Relaxed structures from a DFT study of Pd on Si's site in SiGe (F-43m)

They can include metastable forms and reference structures, such as a clean host or a free molecule. Learned potentials proposed many of the starting structures, and made any amorphous part.

A periodic cell (Ge128PdSi127, charge +1, net moment 1 μB), relaxed in HSE06:
256
Lattice="-11.1025 11.1025 11.1025 11.1025 -11.1025 11.1025 11.1025 11.1025 -11.1025" pbc="T T T"
Si 9.715 9.71 -9.712
Ge 11.1 11.099 -8.325
Si 6.94 9.712 -6.938
Si 12.487 9.71 -6.94
Si 9.711 12.49 -6.936
Ge 8.326 5.549 -5.551
Ge 11.101 8.319 -5.555
Ge 5.552 13.88 -5.554
Ge 13.888 5.546 -5.549
Ge 5.55 8.328 -5.549
Ge 8.321 11.099 -5.546
Si 4.16 4.167 -4.159
Si 9.711 4.166 -4.158
Si 15.271 4.162 -4.153
Si 6.937 6.941 -4.162
Si 12.486 6.934 -4.164
Si 9.713 9.712 -4.165
Si 6.932 12.497 -4.156
Ge 2.775 2.775 -2.774
Ge 8.325 2.777 -2.773
Ge 13.88 2.776 -2.768
Ge 5.549 5.556 -2.773
Ge 11.101 5.551 -2.772
Ge 2.777 8.341 -2.768
Ge 8.325 8.328 -2.775
Ge 13.877 8.323 -2.777
Ge 5.54 11.1 -2.764
Ge 11.103 11.1 -2.779
Ge 5.551 16.651 -2.776
Ge 2.776 19.422 -2.771
Si 9.711 1.388 -1.384
Si 15.268 1.387 -1.383
Si 1.388 4.163 -1.386
Si 6.935 4.167 -1.385
Si 12.488 4.163 -1.384
Si 4.157 6.947 -1.382
Si 9.712 6.942 -1.385
Si 15.262 6.936 -1.387
Si 6.939 9.721 -1.383
Si 12.488 9.713 -1.39
Si 4.15 12.523 -1.373
Si 4.159 18.027 -1.383
Si 1.39 20.813 -1.386
Ge 8.323 -0.003 0.001
Ge 13.879 0 0.002
Ge 19.432 -0.002 0.004
Ge 0.004 2.776 0.005
Ge 5.55 2.775 0
Ge 11.098 2.777 0.001
Ge 16.656 2.775 0.004
Ge 13.876 5.55 0.002
Ge 2.774 5.552 0.001
Ge 8.321 5.557 -0.001
Ge 5.545 8.34 -0.001
Ge 11.103 8.326 0
Ge 2.764 11.107 0.014
Ge 8.333 11.105 0.001
Ge 5.564 13.882 0.007
Ge 2.766 16.634 0.01
Ge 0.001 19.426 0.002
Si 15.267 -1.389 1.39
Si 1.387 1.385 1.388
Si 6.936 1.386 1.387
Si 12.49 1.389 1.388
Si 18.044 1.386 1.389
Si -1.387 4.163 1.389
Si 4.162 4.163 1.387
Si 9.71 4.167 1.389
Si 15.27 4.166 1.387
Si 1.387 6.94 1.388
Si 6.934 6.947 1.394
Si 12.49 6.938 1.388
Si 4.158 9.732 1.42
Si 9.718 9.715 1.388
Si 6.949 12.49 1.392
Pd 1.387 12.605 1.389
Si 4.165 15.25 1.392
Si 1.387 18.036 1.388
Ge 13.877 -2.776 2.775
Ge 5.547 -0.002 2.772
Ge 11.101 0 2.774
Ge 16.657 -0.003 2.775
Ge -2.775 2.775 2.776
Ge 2.77 2.776 2.771
Ge 8.323 2.775 2.773
Ge 13.881 2.777 2.775
Ge 11.103 5.55 2.774
Ge 0 5.552 2.775
Ge 5.55 5.551 2.774
Ge -2.771 8.339 2.778
Ge 2.779 8.319 2.78
Ge 8.334 8.326 2.776
Ge 13.876 8.326 2.776
Ge 0.009 11.107 2.761
Ge 5.575 11.103 2.791
Ge 0.009 16.634 2.767
Ge -2.772 19.422 2.777
Ge 2.774 19.426 2.775
Ge 2.873 13.845 2.869
Si -1.375 12.522 4.149
Si 15.263 -4.16 4.166
Si 6.934 -1.391 4.157
Si 12.49 -1.387 4.16
Si 4.153 1.384 4.153
Si 9.711 1.387 4.159
Si 15.269 1.388 4.161
Si -4.16 4.167 4.162
Si 1.386 4.163 4.162
Si 6.936 4.162 4.16
Si 12.492 4.163 4.161
Si -1.383 6.947 4.158
Si 4.169 6.935 4.169
Si 9.718 6.936 4.163
Si 1.418 9.734 4.156
Si 6.954 9.707 4.173
Si 4.233 12.47 4.233
Si 1.392 15.247 4.162
Si -1.384 18.027 4.159
Si 4.162 18.04 4.163
Ge 11.102 -2.776 5.545
Ge 2.771 -0.002 5.548
Ge 8.32 -0.001 5.542
Ge 13.877 0.002 5.546
Ge 5.533 2.778 5.534
Ge 11.1 2.776 5.544
Ge -2.774 5.556 5.55
Ge 8.323 5.553 5.545
Ge 13.879 5.551 5.548
Ge -0.002 8.341 5.544
Ge -2.766 11.099 5.54
Ge 8.333 -5.549 5.555
Ge 13.878 -5.545 5.558
Ge 5.551 -2.777 5.551
Ge -0.001 2.775 5.55
Ge 2.773 5.551 5.55
Ge -5.55 8.327 5.551
Ge 5.554 8.326 5.555
Ge 11.102 8.323 5.554
Ge 2.79 11.103 5.574
Ge 8.336 11.101 5.558
Ge 0.006 13.881 5.563
Ge 5.596 13.889 5.597
Si 9.718 -6.941 6.942
Si 6.937 -4.166 6.938
Si 12.484 -4.155 6.945
Si 4.156 -1.392 6.935
Si 9.705 -1.395 6.925
Si 15.261 -1.381 6.94
Si 1.386 1.386 6.936
Si 6.91 1.381 6.911
Si 12.486 1.387 6.93
Si -1.386 4.167 6.935
Si 4.159 4.162 6.937
Si 9.709 4.162 6.93
Si 15.268 4.166 6.934
Si -4.163 6.941 6.938
Si 1.393 6.948 6.933
Si 6.94 6.936 6.941
Si 12.494 6.934 6.94
Si -6.939 9.712 6.941
Si -1.384 9.722 6.939
Si 9.721 9.711 6.944
Si -4.158 12.497 6.933
Si 1.391 12.49 6.949
Si 4.172 9.707 6.953
Si 6.967 12.483 6.967
Ge 8.344 -8.325 8.345
Ge 11.104 -5.551 8.328
Ge 5.554 -5.549 8.334
Ge 8.323 -2.776 8.324
Ge 5.541 -0.001 8.32
Ge 11.087 0.001 8.305
Ge -2.773 2.777 8.326
Ge 2.772 2.775 8.324
Ge 8.281 2.786 8.282
Ge 13.871 2.779 8.315
Ge 11.092 5.546 8.325
Ge -0.001 5.557 8.321
Ge 5.544 5.554 8.324
Ge -2.776 8.328 8.325
Ge 2.775 8.326 8.334
Ge 8.327 8.326 8.327
Ge -5.546 11.099 8.322
Ge 0 11.105 8.333
Ge 5.557 11.102 8.336
Si 9.644 1.367 9.646
Si 9.725 -9.719 9.725
Si 6.941 -6.941 9.719
Si 9.708 -4.168 9.709
Si 6.923 -1.396 9.706
Si 12.459 -1.369 9.722
Si -1.385 1.388 9.711
Si 4.158 1.387 9.712
Si 12.486 4.145 9.717
Si -4.157 4.167 9.712
Si 1.388 4.167 9.71
Si 6.928 4.162 9.71
Si -1.386 6.942 9.712
Si 4.161 6.937 9.718
Si 9.715 6.937 9.716
Si -4.165 9.712 9.714
Si 1.387 9.715 9.718
Si 6.943 9.711 9.721
Si -6.936 12.49 9.712
Ge 11.005 2.742 11.011
Ge 8.327 -5.551 11.105
Ge 5.543 -2.777 11.102
Ge 11.098 -2.783 11.099
Ge 2.773 -0.001 11.101
Ge 8.302 0 11.088
Ge 0 2.777 11.099
Ge 5.543 2.776 11.1
Ge 8.322 5.548 11.093
Ge -2.772 5.552 11.102
Ge 2.773 5.55 11.104
Ge -5.556 8.319 11.102
Ge 0 8.327 11.104
Ge 5.552 8.324 11.103
Ge -8.325 11.099 11.101
Si 6.943 -4.156 12.484
Si 4.159 -1.388 12.491
Si 9.718 -1.371 12.459
Si 1.387 1.389 12.491
Si 6.928 1.387 12.487
Si 9.712 4.147 12.487
Si -1.385 4.164 12.489
Si 4.159 4.164 12.492
Si -4.163 6.935 12.486
Si 1.387 6.939 12.491
Si 6.938 6.935 12.495
Si -6.941 9.71 12.488
Si -1.39 9.713 12.489
Ge 5.556 -5.546 13.879
Ge 0.001 -0.001 13.88
Ge 5.544 0.002 13.878
Ge -2.768 2.776 13.881
Ge 2.774 2.777 13.882
Ge 8.313 2.779 13.872
Ge -5.547 5.548 13.889
Ge 0.001 5.55 13.878
Ge 5.547 5.552 13.88
Ge -2.777 8.324 13.878
Si 4.165 -4.161 15.264
Si 1.389 -1.39 15.268
Si 6.938 -1.381 15.261
Si -1.383 1.387 15.269
Si 4.159 1.388 15.27
Si -4.154 4.162 15.271
Si 1.386 4.167 15.271
Si 6.932 4.167 15.27
Si -1.387 6.937 15.263
Ge 2.774 -0.003 16.658
Ge 0.003 2.775 16.657
Ge 5.547 2.777 16.656
Si 1.389 1.386 18.045
Ge 0.004 -0.002 19.434

A periodic cell (Ge128PdSi127, net moment 2 μB), relaxed in r2SCAN:
256
Lattice="-11.0935 11.0935 11.0935 11.0935 -11.0935 11.0935 11.0935 11.0935 -11.0935" pbc="T T T"
Si 6.939 9.702 -6.938
Si 12.48 9.699 -6.936
Ge 11.094 8.309 -5.552
Ge 8.334 11.09 -5.561
Ge 5.551 13.868 -5.553
Si 4.155 4.164 -4.156
Si 9.703 4.161 -4.151
Si 15.257 4.157 -4.154
Si 6.933 6.934 -4.161
Si 12.478 6.926 -4.161
Si 9.71 9.702 -4.166
Si 6.954 12.483 -4.182
Ge 2.77 2.776 -2.769
Ge 8.313 2.775 -2.766
Ge 13.868 2.772 -2.768
Ge 11.092 5.546 -2.768
Ge 5.544 5.553 -2.771
Ge 2.773 8.333 -2.774
Ge 8.323 8.319 -2.775
Ge 13.865 8.316 -2.775
Ge 5.576 11.091 -2.804
Ge 5.546 16.635 -2.774
Ge 2.771 19.402 -2.768
Si 4.15 1.388 -1.377
Si 9.701 1.386 -1.383
Si 15.258 1.387 -1.382
Si 1.386 4.168 -1.384
Si 6.928 4.164 -1.382
Si 12.479 4.159 -1.384
Si 4.157 6.946 -1.385
Si 9.707 6.935 -1.384
Si 15.251 6.932 -1.385
Si 1.392 9.741 -1.382
Si 6.938 9.71 -1.391
Si 12.479 9.705 -1.389
Si 4.2 12.49 -1.43
Si 1.378 15.218 -1.38
Si 4.152 18.007 -1.38
Si 1.386 20.792 -1.383
Ge 2.768 -0.005 0.004
Ge 8.314 -0.003 0.002
Ge 13.869 -0.001 0.001
Ge 19.418 -0.003 0.003
Ge 0.004 2.778 0.005
Ge 5.541 2.776 0.003
Ge 11.09 2.773 0.001
Ge 16.645 2.776 0.002
Ge 13.866 5.546 0.001
Ge 2.771 5.558 0.002
Ge 8.317 5.551 0.001
Ge 5.545 8.333 -0.001
Ge 11.094 8.321 0.001
Ge 0.007 8.351 0.006
Ge 2.818 11.145 -0.046
Ge 8.324 11.095 -0.002
Ge 5.557 13.865 -0.006
Ge 2.765 16.609 0.006
Ge 0.001 19.402 0.002
Si 15.256 -1.389 1.387
Si 1.386 1.386 1.387
Si 6.927 1.386 1.387
Si 12.48 1.386 1.387
Si 18.032 1.387 1.387
Si -1.384 4.168 1.387
Si 4.156 4.168 1.387
Si 9.703 4.161 1.387
Si 15.256 4.162 1.386
Si 6.931 6.941 1.388
Si 12.479 6.934 1.387
Si 1.386 6.951 1.386
Si -1.378 9.745 1.392
Si 4.154 9.741 1.381
Si 9.708 9.708 1.387
Pd 1.388 12.476 1.385
Si 6.939 12.48 1.387
Si -1.378 15.217 1.38
Si 4.149 15.216 1.392
Si 1.386 18.009 1.387
Si -1.384 20.792 1.387
Ge 13.866 -2.773 2.772
Ge 0.004 -0.005 2.769
Ge 5.541 -0.003 2.77
Ge 11.09 0 2.772
Ge 16.645 -0.002 2.771
Ge -2.769 2.776 2.771
Ge 2.768 2.778 2.769
Ge 8.314 2.775 2.771
Ge 13.869 2.773 2.772
Ge 11.093 5.546 2.772
Ge 0.001 5.558 2.771
Ge 5.54 5.558 2.772
Ge -2.771 8.335 2.773
Ge 8.324 8.321 2.774
Ge 2.766 8.351 2.767
Ge 5.558 11.095 2.781
Ge -0.043 11.152 2.82
Ge 2.814 13.808 2.82
Ge 0.006 16.609 2.767
Ge 5.543 16.624 2.774
Ge -2.768 19.402 2.772
Ge 2.771 19.402 2.772
Si 15.251 -4.159 4.159
Si 6.928 -1.392 4.155
Si 12.479 -1.386 4.157
Si -1.378 1.388 4.151
Si 4.15 1.385 4.151
Si 9.701 1.387 4.156
Si 15.257 1.386 4.156
Si -4.156 4.164 4.156
Si 1.386 4.168 4.157
Si 6.926 4.165 4.156
Si 12.48 4.159 4.157
Si -1.385 6.946 4.158
Si 9.708 6.932 4.159
Si 4.153 6.952 4.154
Si -4.166 9.71 4.164
Si 1.381 9.742 4.155
Si 6.941 9.706 4.164
Si -1.429 12.492 4.203
Si 4.203 12.47 4.205
Si 1.391 15.219 4.154
Si -1.381 18.008 4.154
Si 4.156 18.013 4.158
Ge 8.323 -5.546 5.549
Ge 13.866 -5.544 5.548
Ge 5.543 -2.78 5.544
Ge 11.092 -2.773 5.542
Ge 16.642 -2.775 5.543
Ge 2.77 -0.003 5.542
Ge 8.313 -0.002 5.539
Ge 13.868 0.001 5.541
Ge 0.002 2.776 5.542
Ge 5.531 2.776 5.532
Ge 11.091 2.772 5.541
Ge 8.317 5.548 5.542
Ge 13.867 5.546 5.543
Ge -2.772 5.553 5.544
Ge 2.771 5.558 5.542
Ge -5.551 8.319 5.549
Ge -0.001 8.334 5.546
Ge 5.547 8.324 5.548
Ge 11.094 8.316 5.549
Ge -2.775 16.636 5.548
Ge 2.773 16.626 5.546
Ge -2.804 11.091 5.577
Ge 2.78 11.094 5.561
Ge 8.327 11.091 5.554
Ge -5.553 13.868 5.552
Ge -0.007 13.866 5.56
Ge 5.578 13.869 5.58
Si 9.71 -6.929 6.94
Si 6.933 -4.161 6.934
Si 12.478 -4.153 6.933
Si 4.155 -1.392 6.929
Si 9.703 -1.388 6.925
Si 15.256 -1.384 6.927
Si 1.386 1.386 6.929
Si 6.911 1.383 6.911
Si 12.479 1.386 6.926
Si -1.383 4.164 6.929
Si 4.155 4.164 6.927
Si 9.701 4.157 6.927
Si 15.255 4.16 6.926
Si -4.162 6.934 6.934
Si 1.387 6.941 6.933
Si 6.932 6.933 6.933
Si 12.48 6.925 6.935
Si -6.938 9.702 6.94
Si -1.391 9.71 6.939
Si 4.163 9.705 6.943
Si 9.711 9.702 6.938
Si 1.386 12.48 6.941
Si -4.182 12.483 6.955
Si 6.955 12.476 6.957
Ge 8.335 -8.317 8.336
Ge 5.548 -5.546 8.324
Ge 11.094 -5.536 8.326
Ge 8.319 -2.769 8.319
Ge 0.001 -0.002 8.315
Ge 5.539 -0.002 8.314
Ge 11.086 0.001 8.307
Ge -2.768 2.775 8.314
Ge 2.771 2.775 8.315
Ge 8.288 2.776 8.287
Ge 13.87 2.772 8.308
Ge 5.542 5.548 8.318
Ge 11.092 5.532 8.321
Ge 0 5.55 8.318
Ge -2.776 8.319 8.324
Ge 2.774 8.32 8.325
Ge 8.322 8.314 8.323
Ge -5.562 11.09 8.335
Ge -0.002 11.095 8.326
Ge 5.553 11.091 8.328
Si 9.716 -9.708 9.717
Si 6.939 -6.928 9.711
Si 9.713 -4.141 9.713
Si 6.925 -1.387 9.704
Si -1.384 1.386 9.702
Si 4.156 1.387 9.702
Si 9.663 1.378 9.662
Si -4.154 4.16 9.704
Si 1.386 4.161 9.704
Si 6.927 4.157 9.702
Si -1.386 6.934 9.708
Si 4.159 6.932 9.709
Si 9.709 6.921 9.709
Si -4.167 9.702 9.711
Si 1.386 9.708 9.71
Si 6.938 9.702 9.712
Ge 11.05 2.714 11.049
Ge 8.326 -5.535 11.095
Ge 5.542 -2.772 11.093
Ge 2.772 0 11.091
Ge 8.308 0.002 11.086
Ge 0 2.773 11.091
Ge 5.541 2.772 11.091
Ge -2.771 5.545 11.093
Ge 2.772 5.545 11.094
Ge 8.322 5.531 11.092
Ge -5.554 8.308 11.095
Ge 0 8.32 11.095
Ge 5.549 8.315 11.095
Si 6.935 -4.151 12.479
Si 4.157 -1.385 12.48
Si 1.386 1.386 12.48
Si 6.927 1.386 12.48
Si -1.385 4.158 12.48
Si 4.157 4.158 12.48
Si -4.163 6.924 12.479
Si 1.386 6.933 12.48
Si 6.935 6.924 12.481
Si -6.938 9.699 12.48
Si -1.391 9.705 12.479
Ge 5.549 -5.542 13.866
Ge 2.772 -2.772 13.866
Ge 0 0 13.87
Ge 5.542 0.001 13.868
Ge -2.77 2.772 13.869
Ge 2.772 2.773 13.869
Ge 8.308 2.772 13.872
Ge 0 5.545 13.866
Ge 5.542 5.545 13.868
Ge -2.777 8.315 13.866
Si 4.159 -4.159 15.252
Si 1.387 -1.388 15.256
Si -1.384 1.387 15.259
Si 4.156 1.386 15.258
Si -4.156 4.156 15.258
Si 1.385 4.161 15.256
Si 6.925 4.16 15.256
Si -1.387 6.931 15.251
Ge 2.771 -0.002 16.646
Ge 0.001 2.775 16.646
Si 1.386 1.386 18.032
Ge 0.003 -0.003 19.419

A periodic cell (Ge128PdSi127, net moment 2 μB), relaxed in HSE06:
256
Lattice="-11.1025 11.1025 11.1025 11.1025 -11.1025 11.1025 11.1025 11.1025 -11.1025" pbc="T T T"
Si 6.945 9.71 -6.943
Si 12.49 9.707 -6.942
Ge 5.553 8.326 -5.555
Ge 11.103 8.315 -5.557
Ge 8.342 11.099 -5.566
Ge 5.557 13.88 -5.558
Si 4.158 4.169 -4.158
Si 9.71 4.166 -4.153
Si 15.27 4.16 -4.157
Si 6.939 6.94 -4.164
Si 12.489 6.93 -4.166
Si 9.719 9.71 -4.17
Si 6.962 12.495 -4.186
Ge 2.772 2.779 -2.77
Ge 8.32 2.778 -2.768
Ge 13.88 2.774 -2.77
Ge 5.548 5.558 -2.773
Ge 11.101 5.551 -2.77
Ge 2.776 8.343 -2.773
Ge 8.33 8.326 -2.778
Ge 13.877 8.322 -2.779
Ge 5.584 11.1 -2.808
Ge 5.552 16.65 -2.777
Ge 2.774 19.417 -2.769
Si 4.153 1.389 -1.378
Si 9.709 1.387 -1.383
Si 15.271 1.389 -1.383
Si 1.387 4.172 -1.384
Si 6.933 4.169 -1.383
Si 12.489 4.162 -1.385
Si 9.715 6.941 -1.385
Si 15.263 6.938 -1.387
Si 4.161 6.953 -1.385
Si 6.945 9.718 -1.392
Si 12.489 9.713 -1.391
Si 1.392 9.752 -1.381
Si 4.212 12.506 -1.436
Si 1.382 15.228 -1.38
Si 4.156 18.021 -1.381
Si 1.387 20.809 -1.384
Ge 2.828 11.162 -0.051
Ge 2.771 -0.005 0.005
Ge 8.32 -0.002 0.002
Ge 13.88 0 0.002
Ge 19.434 -0.003 0.003
Ge 0.004 2.781 0.005
Ge 5.545 2.779 0.003
Ge 11.099 2.776 0.002
Ge 16.659 2.778 0.002
Ge 2.773 5.564 0.002
Ge 8.323 5.556 0.001
Ge 13.877 5.55 0.002
Ge 5.549 8.343 0
Ge 11.103 8.328 0.001
Ge 0.007 8.359 0.007
Ge 8.332 11.104 -0.002
Ge 5.565 13.878 -0.006
Ge 2.768 16.622 0.007
Ge 0.001 19.417 0.002
Si 9.711 -1.39 1.388
Si 15.269 -1.389 1.389
Si 1.387 1.388 1.388
Si 6.933 1.388 1.388
Si 12.49 1.388 1.388
Si 18.047 1.388 1.388
Si -1.385 4.172 1.388
Si 4.159 4.172 1.388
Si 9.711 4.165 1.389
Si 15.269 4.166 1.388
Si 6.936 6.948 1.389
Si 12.49 6.939 1.388
Si 1.387 6.958 1.388
Si 9.717 9.716 1.388
Si -1.38 9.754 1.392
Si 4.157 9.752 1.383
Pd 1.388 12.49 1.386
Si 6.947 12.49 1.388
Si -1.382 15.229 1.384
Si 4.155 15.227 1.392
Si 1.387 18.023 1.388
Si -1.385 20.809 1.388
Ge 13.877 -2.774 2.775
Ge 0.004 -0.005 2.771
Ge 5.546 -0.003 2.773
Ge 11.099 0 2.775
Ge 16.659 -0.002 2.774
Ge -2.771 2.779 2.773
Ge 2.771 2.781 2.772
Ge 8.32 2.778 2.774
Ge 13.881 2.776 2.775
Ge 0.001 5.564 2.774
Ge 5.545 5.564 2.774
Ge 11.103 5.55 2.775
Ge -2.773 8.344 2.776
Ge 8.331 8.327 2.777
Ge 2.768 8.359 2.769
Ge 5.565 11.103 2.782
Ge -0.051 11.166 2.827
Ge 2.824 13.816 2.827
Ge 0.006 16.622 2.769
Ge 5.547 16.637 2.776
Ge -2.77 19.417 2.774
Ge 2.773 19.417 2.774
Si 15.263 -4.162 4.163
Si 6.933 -1.393 4.159
Si 12.489 -1.386 4.161
Si -1.379 1.39 4.154
Si 4.153 1.386 4.154
Si 9.709 1.389 4.16
Si 15.271 1.387 4.16
Si -4.159 4.169 4.159
Si 1.387 4.172 4.16
Si 6.932 4.169 4.159
Si 12.49 4.162 4.161
Si 9.716 6.938 4.163
Si -1.386 6.953 4.161
Si 4.156 6.96 4.157
Si 6.948 9.713 4.168
Si 1.383 9.753 4.156
Si -1.437 12.507 4.212
Si 4.211 12.475 4.212
Si 1.391 15.229 4.157
Si -1.382 18.022 4.157
Si 4.16 18.028 4.161
Ge 5.548 -2.783 5.549
Ge 11.101 -2.775 5.547
Ge 2.772 -0.003 5.546
Ge 8.32 -0.002 5.544
Ge 13.88 0.002 5.546
Ge 0.003 2.779 5.546
Ge 5.536 2.779 5.536
Ge 11.1 2.774 5.546
Ge -2.773 5.559 5.549
Ge 2.774 5.564 5.545
Ge 8.324 5.553 5.548
Ge 13.879 5.551 5.547
Ge -0.001 8.344 5.548
Ge 2.776 16.638 5.549
Ge 8.33 -5.55 5.554
Ge 13.877 -5.546 5.555
Ge -5.556 8.326 5.554
Ge 5.552 8.331 5.553
Ge 11.103 8.322 5.555
Ge -2.809 11.1 5.584
Ge 2.782 11.103 5.566
Ge 8.334 11.101 5.558
Ge -5.559 13.88 5.558
Ge -0.007 13.878 5.566
Ge 5.583 13.881 5.584
Ge -2.777 16.65 5.553
Si 9.719 -6.934 6.946
Si 6.939 -4.164 6.94
Si 12.489 -4.154 6.942
Si 4.158 -1.393 6.934
Si 9.71 -1.389 6.93
Si 15.27 -1.384 6.933
Si 1.387 1.388 6.934
Si 6.916 1.384 6.917
Si 12.49 1.388 6.932
Si -1.384 4.169 6.934
Si 4.158 4.169 6.933
Si 9.71 4.16 6.933
Si 15.269 4.165 6.93
Si -4.164 6.94 6.94
Si 1.388 6.949 6.937
Si 6.938 6.938 6.939
Si 12.491 6.93 6.942
Si -6.944 9.709 6.946
Si -1.393 9.719 6.945
Si 4.167 9.713 6.949
Si 9.719 9.71 6.945
Si 1.387 12.491 6.947
Si -4.187 12.495 6.962
Si 6.961 12.486 6.962
Ge 8.341 -8.323 8.342
Ge 5.553 -5.55 8.331
Ge 11.103 -5.539 8.333
Ge 8.325 -2.771 8.326
Ge 0.002 -0.002 8.321
Ge 5.543 -0.002 8.321
Ge 11.096 0.001 8.313
Ge -2.769 2.778 8.321
Ge 2.773 2.778 8.321
Ge 8.294 2.779 8.294
Ge 13.884 2.775 8.313
Ge 11.101 5.535 8.33
Ge 0.001 5.557 8.324
Ge 5.547 5.553 8.325
Ge -2.778 8.326 8.331
Ge 2.776 8.327 8.332
Ge 8.329 8.32 8.33
Ge -5.567 11.099 8.342
Ge -0.003 11.104 8.333
Ge 5.557 11.101 8.335
Si 9.724 -9.716 9.725
Si 6.945 -6.934 9.719
Si 9.721 -4.143 9.722
Si 6.929 -1.389 9.711
Si -1.384 1.387 9.71
Si 4.159 1.389 9.71
Si 9.666 1.373 9.667
Si -4.154 4.165 9.711
Si 1.388 4.166 9.711
Si 6.932 4.16 9.711
Si -1.386 6.941 9.716
Si 4.162 6.938 9.717
Si 9.716 6.926 9.717
Si -4.171 9.709 9.719
Si 1.388 9.716 9.718
Si 6.944 9.71 9.72
Ge 8.333 -5.539 11.104
Ge 5.546 -2.775 11.102
Ge 2.774 0 11.1
Ge 8.312 0.001 11.096
Ge 11.05 2.715 11.053
Ge 0.001 2.776 11.1
Ge 5.545 2.774 11.101
Ge 8.329 5.536 11.102
Ge -2.771 5.551 11.102
Ge 2.774 5.55 11.103
Ge -5.558 8.315 11.104
Ge 0 8.328 11.104
Ge 5.554 8.322 11.104
Si 6.941 -4.153 12.49
Si 4.16 -1.386 12.49
Si 1.387 1.388 12.491
Si 6.931 1.388 12.491
Si -1.385 4.162 12.49
Si 4.16 4.162 12.491
Si -4.167 6.929 12.49
Si 1.387 6.939 12.491
Si 6.941 6.93 12.491
Si -6.943 9.707 12.491
Ge 5.554 -5.546 13.877
Ge 2.774 -2.774 13.878
Ge 0.001 0 13.881
Ge 5.545 0.002 13.88
Ge -2.77 2.774 13.88
Ge 2.774 2.776 13.881
Ge 8.311 2.776 13.885
Ge 0.001 5.55 13.878
Ge 5.546 5.551 13.879
Ge -2.78 8.322 13.877
Si 4.162 -4.162 15.264
Si 1.388 -1.39 15.27
Si 6.932 -1.384 15.27
Si -1.384 1.389 15.271
Si 4.159 1.387 15.272
Si -4.158 4.16 15.27
Si 1.387 4.166 15.27
Si 6.929 4.166 15.27
Si -1.388 6.938 15.264
Ge 2.773 -0.002 16.66
Ge 0.002 2.778 16.66
Si 1.387 1.388 18.047
Ge 0.002 -0.003 19.435
